Relaxed structures from a DFT study of self-trapped holes (a peroxide at charge +2) in amorphous In-Ga-Zn oxide (In:Ga:Zn = 1:2:1)

They can include metastable forms and reference structures, such as a clean host or a free molecule. Learned potentials proposed many of the starting structures, and made any amorphous part.

A periodic cell (Ga36In18O99Zn18, charge +2), relaxed in r2SCAN:
171
Lattice="12.8322 0 0 0 12.8322 0 0 0 12.8322" pbc="T T T"
Zn 7.467 1.452 0.066
O 6.633 7.931 0.24
O 11.833 8.964 0.344
O 9.489 7.048 0.505
O 8.739 10.134 0.45
O 10.578 12.526 0.623
O 4.513 0.169 0.714
O 5.84 10.327 0.693
O 7.693 12.495 0.738
Ga 10.033 2.723 0.819
O 1.706 3.867 0.874
O 4.109 8.135 0.9
O 11.825 2.315 1.045
O 6.317 2.701 1.012
O 4.359 5.292 1.049
O 1.453 7.664 1.154
O 2.921 10.773 1.168
In 12.458 0.251 1.304
O 1.668 0.754 1.332
O 12.179 5.603 1.266
Ga 12.804 3.855 1.366
Ga 7.351 9.363 1.397
O 7.317 5.508 1.579
Ga 4.623 11.372 1.591
Ga 9.204 11.714 1.623
Ga 2.396 9.162 1.931
Zn 4.98 1.625 1.992
In 5.579 6.822 1.973
Ga 11.908 9.47 2.098
Ga 7.284 3.775 2.166
Zn 3.168 4.276 2.238
O 8.965 2.927 2.326
Zn 8.839 6.546 2.321
O 10.645 10.722 2.644
In 0.407 6.684 2.825
O 7.377 8.014 2.756
O 0.766 9.728 2.835
O 3.612 2.561 2.926
O 7.619 10.584 2.921
O 8.739 0.165 3.019
O 11.529 7.908 3.048
Zn 2.054 1.426 3.094
O 12.547 3.872 3.273
O 12.337 0.104 3.4
O 2.05 5.428 3.429
O 4.849 11.141 3.415
O 3.286 8.687 3.498
O 5.883 0.802 3.677
Ga 7.196 12.241 3.747
O 6.548 3.734 3.833
O 4.866 6.15 3.823
Ga 9.151 1.72 3.879
O 0.443 2.712 3.909
O 9.74 6.001 3.914
Ga 7.623 9.204 4.219
Ga 11.322 11.528 4.183
Zn 3.097 6.89 4.384
Ga 10.453 7.608 4.507
Ga 4.424 9.582 4.615
O 2.262 0.451 4.731
O 10.562 2.608 4.672
Ga 11.914 1.348 4.75
Zn 10.622 4.54 4.779
Zn 0.691 9.317 4.796
In 4.204 12.64 4.816
Ga 5.899 5.131 4.919
O 0.911 7.32 4.936
O 9.174 8.828 5.031
O 10.391 0.03 5.069
Ga 6.164 2.194 5.066
In 1.347 4.302 5.09
O 7.972 1.845 5.312
O 6.126 9.104 5.292
O 11.937 10.342 5.4
O 7.507 11.662 5.455
O 4.088 10.838 5.923
O 12.384 4.982 5.958
O 3.862 7.989 6.011
O 5.589 3.714 6.109
O 6.658 6.38 6.069
O 5.043 1.071 6.211
O 11.159 7.548 6.188
Ga 1.669 0.975 6.441
O 12.662 1.011 6.38
O 2.089 2.795 6.433
O 2.788 5.365 6.357
O 9.488 4.445 6.592
Ga 12.763 6.771 6.566
O 1.376 9.699 6.642
In 9.217 12.195 6.61
Zn 8.992 2.619 6.796
Ga 5.59 7.723 6.779
Zn 6.766 10.549 6.886
Zn 9.745 8.782 6.972
Zn 8.205 5.807 7.137
Ga 2.791 10.672 7.196
Ga 2.847 7.045 7.27
O 2.411 12.462 7.462
Ga 2.907 3.962 7.559
Zn 11.171 4.496 7.551
O 8.696 10.399 7.621
In 12.497 10.379 7.574
O 9.355 1.064 7.859
Ga 5.961 3.595 7.911
Ga 5.276 0.586 7.987
O 1.177 7.05 7.964
O 11.006 11.801 7.959
O 8.757 7.414 8.103
O 6.287 8.916 8.077
O 4.417 6.846 8.246
O 6.106 11.811 8.235
O 6.59 1.904 8.307
In 11.65 0.886 8.36
O 7.095 4.862 8.505
O 11.643 3.002 8.617
O 4.303 3.618 8.632
O 11.71 6.018 8.59
O 11.146 9.085 8.571
O 3.387 9.972 8.808
O 0.912 1.357 8.903
O 1.837 4.276 9.133
Zn 5.247 10.411 9.234
Ga 7.567 8.257 9.311
O 4.108 0.688 9.397
In 9.853 10.619 9.402
O 0.591 11.271 9.44
Ga 0.508 2.992 9.485
In 8.032 1.152 9.615
In 10.388 7.294 9.581
In 2.177 12.697 9.63
O 8.904 3.04 9.788
In 0.464 5.863 9.912
Ga 4.809 6.92 10.018
Ga 7.949 4.563 10.092
Zn 3.517 3.954 10.364
O 6.577 7.176 10.395
O 9.001 8.875 10.437
O 11.26 1.013 10.513
Ga 2.667 9.65 10.508
O 8.807 12.201 10.534
O 9.156 5.883 10.594
In 10.716 3.075 10.793
O 12.674 3.93 10.92
O 6.113 10.032 10.912
O 3.933 8.337 11.035
O 4.161 5.61 11.098
Ga 12.783 10.823 11.132
O 6.592 0.707 11.219
O 0.984 9.247 11.195
O 10.95 10.877 11.201
O 3.044 11.296 11.233
In 4.537 0.919 11.428
O 11.687 6.948 11.382
O 1.446 6.607 11.526
O 2.358 0.835 11.61
O 6.987 4.562 11.656
Ga 10.27 12.808 11.66
O 4.011 2.902 11.9
In 7.212 11.469 11.876
In 7.784 6.432 12.182
O 9.32 1.73 12.263
Ga 0.319 7.897 12.33
Ga 5.229 8.973 12.299
Zn 10.093 9.194 12.284
Zn 5.364 4.139 12.571
O 10.257 4.232 12.584
O 0.434 11.755 12.642
In 3.096 6.543 12.713
Zn 2.232 2.303 12.831
Ga 10.877 5.955 12.768
Ga 2.246 12.151 12.829

A periodic cell (Ga36In18O99Zn18, charge +2), relaxed in HSE06:
171
Lattice="12.8322 0 0 0 12.8322 0 0 0 12.8322" pbc="T T T"
Zn 2.248 2.29 0.013
Zn 7.47 1.442 0.063
O 6.665 7.942 0.229
O 11.828 8.975 0.355
O 9.481 7.003 0.524
O 8.748 10.13 0.474
O 10.591 12.512 0.611
O 4.522 0.155 0.71
O 5.838 10.318 0.706
O 7.705 12.481 0.725
Ga 10.036 2.728 0.817
O 1.688 3.844 0.88
O 4.151 8.098 0.873
O 6.327 2.693 1.016
O 4.34 5.291 1.032
O 11.817 2.308 1.061
O 2.915 10.761 1.146
O 1.445 7.702 1.172
In 12.455 0.25 1.305
O 1.657 0.734 1.332
O 12.184 5.592 1.285
Ga 12.799 3.843 1.385
Ga 7.349 9.368 1.403
O 7.291 5.496 1.599
Ga 4.612 11.359 1.587
Ga 9.213 11.716 1.612
Zn 4.995 1.605 1.997
In 5.574 6.808 1.956
Ga 2.336 9.209 1.965
Ga 11.889 9.471 2.107
Ga 7.276 3.766 2.176
Zn 3.153 4.275 2.227
O 8.961 2.925 2.318
Zn 8.813 6.532 2.33
O 7.361 8.012 2.748
O 10.637 10.728 2.652
In 0.412 6.684 2.815
O 0.734 9.79 2.847
O 3.608 2.551 2.89
O 7.598 10.577 2.945
O 8.751 0.163 3.011
Zn 2.062 1.415 3.089
O 11.548 7.912 3.063
O 12.556 3.838 3.286
O 12.323 0.11 3.397
O 2.032 5.419 3.437
O 4.799 11.14 3.411
O 3.281 8.692 3.477
O 5.894 0.78 3.689
O 6.535 3.719 3.836
O 4.871 6.135 3.806
Ga 7.227 12.241 3.765
Ga 9.155 1.723 3.865
O 0.437 2.722 3.923
O 9.754 6 3.907
Ga 7.611 9.18 4.215
Ga 11.316 11.536 4.183
Zn 3.106 6.892 4.358
Ga 10.455 7.6 4.507
Ga 4.41 9.586 4.604
O 2.287 0.454 4.732
O 10.561 2.602 4.668
Ga 11.912 1.346 4.755
Zn 10.624 4.541 4.792
Zn 0.665 9.342 4.805
In 4.215 12.628 4.828
Ga 5.89 5.12 4.917
O 0.923 7.346 4.899
O 9.156 8.794 5.03
O 10.39 0.032 5.075
Ga 6.172 2.18 5.072
In 1.357 4.293 5.099
O 7.981 1.854 5.295
O 6.113 9.109 5.284
O 11.909 10.356 5.413
O 7.527 11.686 5.475
O 4.058 10.83 5.914
O 12.409 5.001 5.952
O 3.861 7.973 5.993
O 5.61 3.701 6.112
O 6.645 6.369 6.066
O 5.054 1.058 6.215
O 11.181 7.545 6.178
Ga 1.671 0.967 6.427
O 12.666 1.008 6.38
O 2.079 2.789 6.443
O 2.791 5.347 6.359
Ga 12.803 6.795 6.511
O 9.515 4.448 6.601
O 1.352 9.737 6.647
In 9.235 12.203 6.619
Zn 9.024 2.616 6.765
Ga 5.588 7.728 6.763
Zn 6.787 10.553 6.89
Zn 9.756 8.776 6.969
Zn 8.198 5.796 7.135
Ga 2.78 10.682 7.204
Ga 2.855 7.03 7.256
O 2.413 12.474 7.468
Ga 2.893 3.956 7.568
Zn 11.202 4.532 7.558
O 8.719 10.411 7.616
In 12.486 10.388 7.587
O 9.351 1.07 7.859
Ga 5.96 3.579 7.913
O 1.179 7.044 7.927
Ga 5.274 0.574 7.995
O 11.012 11.816 7.975
O 8.777 7.401 8.099
O 6.308 8.907 8.064
O 4.418 6.868 8.237
O 6.082 11.794 8.225
O 6.578 1.891 8.331
In 11.653 0.893 8.365
O 7.109 4.83 8.505
O 11.645 3.003 8.604
O 4.301 3.621 8.622
O 11.141 9.094 8.57
O 11.713 6.01 8.661
O 3.378 9.97 8.805
O 0.893 1.346 8.933
O 1.829 4.273 9.137
Zn 5.247 10.389 9.231
Ga 7.585 8.238 9.291
O 4.109 0.674 9.407
In 9.851 10.624 9.396
O 0.599 11.27 9.436
Ga 0.501 2.993 9.473
In 8.038 1.162 9.616
In 10.395 7.301 9.592
In 2.176 12.703 9.633
O 8.899 3.038 9.833
In 0.459 5.845 9.954
Ga 4.808 6.943 10.006
Ga 7.948 4.569 10.102
Zn 3.539 3.965 10.36
O 6.572 7.196 10.385
O 9.006 8.881 10.417
O 11.241 1.025 10.508
Ga 2.659 9.653 10.502
O 8.804 12.208 10.533
O 9.139 5.904 10.589
In 10.723 3.074 10.791
O 12.671 3.918 10.911
O 6.098 10.061 10.929
O 3.939 8.357 11.026
O 4.142 5.637 11.072
Ga 12.788 10.831 11.123
O 6.589 0.705 11.216
O 0.976 9.248 11.191
O 10.954 10.883 11.182
O 3.013 11.298 11.22
In 4.539 0.921 11.427
O 11.685 6.953 11.409
O 2.376 0.832 11.615
O 1.439 6.612 11.552
O 6.977 4.598 11.657
Ga 10.262 12.82 11.658
O 4.024 2.899 11.89
In 7.204 11.483 11.869
In 7.793 6.45 12.173
O 9.325 1.723 12.28
Ga 0.315 7.913 12.339
Ga 5.247 8.967 12.299
Zn 10.107 9.248 12.271
Zn 5.371 4.129 12.588
O 10.286 4.223 12.575
O 0.425 11.768 12.629
In 3.115 6.563 12.692
Ga 10.884 5.951 12.787
Ga 2.235 12.147 12.818

A periodic cell (Ga36In18O99Zn18, charge +1, net moment 1 μB), relaxed in r2SCAN:
171
Lattice="12.8322 0 0 0 12.8322 0 0 0 12.8322" pbc="T T T"
Zn 7.539 1.496 0.049
Ga 2.244 12.123 0.011
Zn 2.161 2.272 0.117
O 6.76 7.986 0.156
O 11.838 9.062 0.302
O 9.497 7.057 0.412
O 8.756 10.162 0.431
O 10.597 12.471 0.592
O 4.528 0.147 0.721
O 5.867 10.352 0.668
O 7.699 12.531 0.739
O 12.412 6.275 0.754
Ga 10.093 2.762 0.905
O 4.292 8.107 0.855
O 6.332 2.717 0.977
O 4.312 5.289 1.03
O 1.507 3.692 1.16
O 1.592 7.755 1.221
O 2.921 10.777 1.2
In 12.448 0.116 1.378
O 1.666 0.693 1.382
O 11.758 2.182 1.432
Ga 7.373 9.374 1.367
O 7.311 5.51 1.535
Ga 4.636 11.342 1.603
Ga 9.209 11.723 1.605
Zn 5.065 1.588 1.969
In 5.596 6.807 1.954
Ga 2.246 9.284 2.052
Ga 11.827 9.464 2.083
Ga 7.289 3.784 2.161
Zn 3.141 4.307 2.224
Zn 8.864 6.566 2.235
Ga 0.032 3.398 2.253
O 8.955 2.952 2.363
In 0.306 6.578 2.733
O 7.371 8.022 2.714
O 10.598 10.741 2.664
O 3.596 2.526 2.758
O 0.644 9.853 2.877
O 7.617 10.59 2.918
O 8.762 0.184 2.999
O 11.482 7.921 3.044
Zn 2.128 1.303 3.173
O 12.133 4.785 3.16
O 2.059 5.393 3.433
O 4.861 11.111 3.427
O 3.242 8.726 3.508
O 12.398 12.809 3.458
O 5.903 0.816 3.674
Ga 7.237 12.255 3.728
O 0.651 2.508 3.846
O 6.47 3.735 3.794
O 4.84 6.182 3.807
Ga 9.254 1.697 3.906
O 9.547 6.051 3.931
Ga 7.604 9.181 4.188
Ga 11.281 11.506 4.228
Zn 3.011 6.899 4.344
O 10.718 2.614 4.541
Ga 10.394 7.597 4.484
Zn 10.698 4.593 4.566
Ga 4.406 9.546 4.641
Ga 12.074 1.357 4.695
O 2.385 0.319 4.778
Zn 0.581 9.279 4.819
Ga 5.862 5.146 4.898
O 0.903 7.328 4.927
In 4.336 12.577 4.883
In 1.269 4.223 5.019
O 9.161 8.874 5.013
O 10.374 0.067 5.063
Ga 6.213 2.212 5.068
O 8.025 1.894 5.292
O 6.129 9.093 5.279
O 11.834 10.307 5.464
O 7.447 11.741 5.47
O 12.418 4.953 5.987
O 3.857 7.982 5.988
O 4.159 10.793 5.994
O 5.597 3.721 6.097
O 6.638 6.379 6.051
O 11.134 7.513 6.147
O 5.092 1.091 6.234
O 2.747 5.349 6.324
Ga 1.724 0.938 6.43
O 12.714 0.939 6.362
O 2.106 2.761 6.409
O 9.489 4.446 6.508
Ga 12.749 6.745 6.561
O 1.361 9.781 6.611
In 9.202 12.218 6.599
Zn 8.991 2.655 6.823
Ga 5.58 7.723 6.766
Zn 9.767 8.822 6.922
Zn 6.733 10.575 6.879
Zn 8.224 5.808 7.059
Ga 2.834 7.017 7.231
Ga 2.8 10.674 7.218
Ga 2.873 3.965 7.533
Zn 11.162 4.484 7.474
O 2.465 12.472 7.516
O 8.672 10.427 7.6
In 12.503 10.405 7.604
O 9.32 1.077 7.851
Ga 5.93 3.619 7.907
Ga 5.245 0.614 8.031
O 1.179 7.1 7.95
O 8.735 7.429 8.04
O 10.996 11.822 7.97
O 6.263 8.935 8.056
O 4.409 6.839 8.217
In 11.653 0.895 8.342
O 6.081 11.837 8.256
O 6.551 1.934 8.351
O 11.618 2.989 8.55
O 7.125 4.849 8.454
O 11.72 6.03 8.48
O 11.113 9.101 8.506
O 4.273 3.651 8.629
O 3.368 9.962 8.832
O 0.896 1.364 8.946
O 1.809 4.298 9.102
Zn 5.22 10.418 9.235
Ga 7.558 8.27 9.265
Ga 0.465 3.032 9.433
In 9.832 10.621 9.388
O 4.081 0.722 9.452
In 10.37 7.283 9.484
O 0.609 11.203 9.497
In 8.013 1.142 9.603
In 2.147 12.696 9.674
O 8.896 3.013 9.816
In 0.433 5.939 9.885
Ga 4.801 6.92 9.988
Ga 7.939 4.544 10.054
O 6.576 7.171 10.341
Zn 3.446 3.995 10.362
O 8.985 8.87 10.389
O 11.256 1.027 10.499
Ga 2.626 9.632 10.53
O 8.802 12.217 10.542
O 9.174 5.837 10.553
In 10.699 3.076 10.831
O 12.616 3.982 10.843
O 6.133 10.06 10.886
O 3.953 8.346 11.021
O 4.185 5.616 11.094
O 6.584 0.75 11.236
O 11.652 7.019 11.182
Ga 12.773 10.7 11.201
O 10.946 10.876 11.163
O 3.026 11.296 11.245
O 0.999 9.167 11.285
In 4.526 0.981 11.473
O 1.481 6.583 11.507
O 6.962 4.555 11.613
Ga 10.312 12.782 11.638
O 2.344 0.846 11.68
O 3.891 2.949 11.949
In 7.2 11.502 11.885
In 7.79 6.423 12.119
O 9.407 1.764 12.326
Ga 5.304 8.965 12.26
Zn 10.071 9.14 12.265
Zn 5.327 4.172 12.545
Ga 0.275 7.731 12.478
O 10.338 4.238 12.647
Ga 10.904 5.981 12.616
O 0.436 11.735 12.65
In 3.133 6.666 12.687

A periodic cell (Ga36In18O99Zn18, charge +1, net moment 1 μB), relaxed in HSE06:
171
Lattice="12.8322 0 0 0 12.8322 0 0 0 12.8322" pbc="T T T"
Zn 7.555 1.506 0.022
Zn 2.127 2.278 0.05
O 6.788 8.008 0.142
O 11.84 9.077 0.307
O 9.485 7.035 0.426
O 8.761 10.172 0.451
O 10.596 12.476 0.578
O 4.53 0.127 0.716
O 5.865 10.351 0.683
O 7.705 12.539 0.728
O 12.416 6.298 0.767
O 4.326 8.083 0.834
Ga 10.107 2.784 0.905
O 6.335 2.71 0.978
O 4.305 5.299 1.009
O 1.558 3.604 1.233
O 1.604 7.761 1.222
O 2.911 10.758 1.183
In 12.437 0.116 1.36
O 1.657 0.641 1.381
O 11.756 2.184 1.448
Ga 7.37 9.386 1.369
O 7.281 5.509 1.568
Ga 4.614 11.319 1.604
Ga 9.213 11.733 1.594
Zn 5.145 1.507 1.941
In 5.59 6.804 1.954
Ga 2.225 9.29 2.063
Ga 11.826 9.464 2.085
Ga 7.266 3.784 2.167
Zn 3.111 4.384 2.197
Zn 8.838 6.564 2.242
O 8.943 2.969 2.348
Ga 0.052 3.384 2.266
O 3.583 2.493 2.739
In 0.29 6.572 2.728
O 7.348 8.034 2.708
O 10.616 10.763 2.655
O 0.638 9.87 2.882
O 7.607 10.596 2.936
O 8.768 0.195 2.992
O 11.496 7.937 3.065
Zn 1.962 1.153 3.188
O 12.15 4.775 3.158
O 4.822 11.112 3.43
O 2.044 5.381 3.457
O 3.253 8.722 3.492
O 12.424 12.824 3.453
O 5.902 0.803 3.679
Ga 7.267 12.259 3.747
O 6.405 3.704 3.78
O 4.836 6.157 3.792
Ga 9.242 1.728 3.868
O 0.638 2.497 3.877
O 9.559 6.059 3.925
Ga 7.597 9.174 4.185
Ga 11.307 11.509 4.217
Zn 3.006 6.904 4.337
O 10.701 2.611 4.539
Ga 10.395 7.599 4.488
Zn 10.71 4.599 4.562
Ga 4.396 9.542 4.641
Ga 12.043 1.349 4.715
O 2.426 0.344 4.816
Zn 0.568 9.287 4.825
Ga 5.848 5.136 4.9
O 0.912 7.341 4.902
In 4.349 12.553 4.906
In 1.262 4.21 5.029
O 9.147 8.857 5.012
O 10.395 0.059 5.056
Ga 6.222 2.198 5.083
O 8.031 1.913 5.264
O 6.123 9.102 5.276
O 11.83 10.322 5.469
O 7.473 11.769 5.486
O 12.432 4.967 5.986
O 3.86 7.971 5.981
O 4.127 10.779 5.991
O 5.626 3.711 6.104
O 6.622 6.368 6.05
O 11.153 7.511 6.142
O 5.111 1.075 6.234
O 2.752 5.339 6.324
O 12.711 0.94 6.371
O 2.096 2.763 6.422
Ga 1.717 0.94 6.452
O 9.503 4.449 6.522
Ga 12.78 6.761 6.517
O 1.342 9.8 6.623
In 9.238 12.219 6.598
Zn 9.023 2.649 6.788
Ga 5.579 7.728 6.76
Zn 9.774 8.812 6.923
Zn 6.765 10.579 6.886
Zn 8.214 5.797 7.065
Ga 2.841 7.008 7.225
Ga 2.786 10.675 7.232
Ga 2.86 3.969 7.54
Zn 11.179 4.512 7.482
O 2.457 12.47 7.528
O 8.695 10.444 7.595
In 12.495 10.406 7.616
O 9.317 1.078 7.841
Ga 5.931 3.606 7.915
O 1.18 7.087 7.92
Ga 5.248 0.602 8.039
O 8.753 7.418 8.039
O 6.284 8.927 8.048
O 11.004 11.832 7.982
O 4.41 6.858 8.215
O 6.059 11.819 8.242
In 11.659 0.898 8.352
O 6.543 1.923 8.368
O 11.62 2.986 8.538
O 7.129 4.826 8.466
O 11.721 6.023 8.533
O 11.112 9.11 8.514
O 4.27 3.655 8.614
O 3.359 9.95 8.834
O 0.889 1.356 8.953
O 1.802 4.294 9.106
Ga 7.577 8.253 9.248
Zn 5.217 10.402 9.233
O 4.08 0.703 9.45
Ga 0.461 3.028 9.417
In 9.831 10.623 9.383
In 10.382 7.292 9.494
O 0.605 11.204 9.494
In 8.025 1.153 9.597
In 2.142 12.692 9.681
O 8.895 3.013 9.857
In 0.419 5.921 9.918
Ga 4.801 6.939 9.983
Ga 7.945 4.551 10.068
Zn 3.46 4.008 10.35
O 6.571 7.196 10.335
O 8.985 8.88 10.372
O 11.244 1.035 10.495
O 9.155 5.866 10.541
Ga 2.62 9.628 10.533
O 8.797 12.23 10.539
In 10.707 3.073 10.838
O 12.623 3.955 10.841
O 6.115 10.099 10.906
O 3.96 8.357 11.022
O 4.18 5.635 11.079
O 10.944 10.883 11.149
O 6.577 0.755 11.228
O 11.644 7.018 11.2
Ga 12.774 10.698 11.192
O 3.005 11.285 11.239
O 0.99 9.164 11.279
In 4.517 0.982 11.458
O 1.48 6.589 11.508
O 6.97 4.595 11.626
Ga 10.311 12.783 11.627
O 2.353 0.83 11.663
O 3.92 2.945 11.916
In 7.188 11.529 11.882
In 7.799 6.457 12.102
O 9.424 1.777 12.339
Ga 5.323 8.97 12.257
Zn 10.081 9.18 12.263
Zn 5.326 4.181 12.526
Ga 0.271 7.732 12.493
O 10.366 4.244 12.64
Ga 10.914 5.995 12.648
O 0.421 11.746 12.63
In 3.141 6.691 12.664
Ga 2.229 12.114 12.83
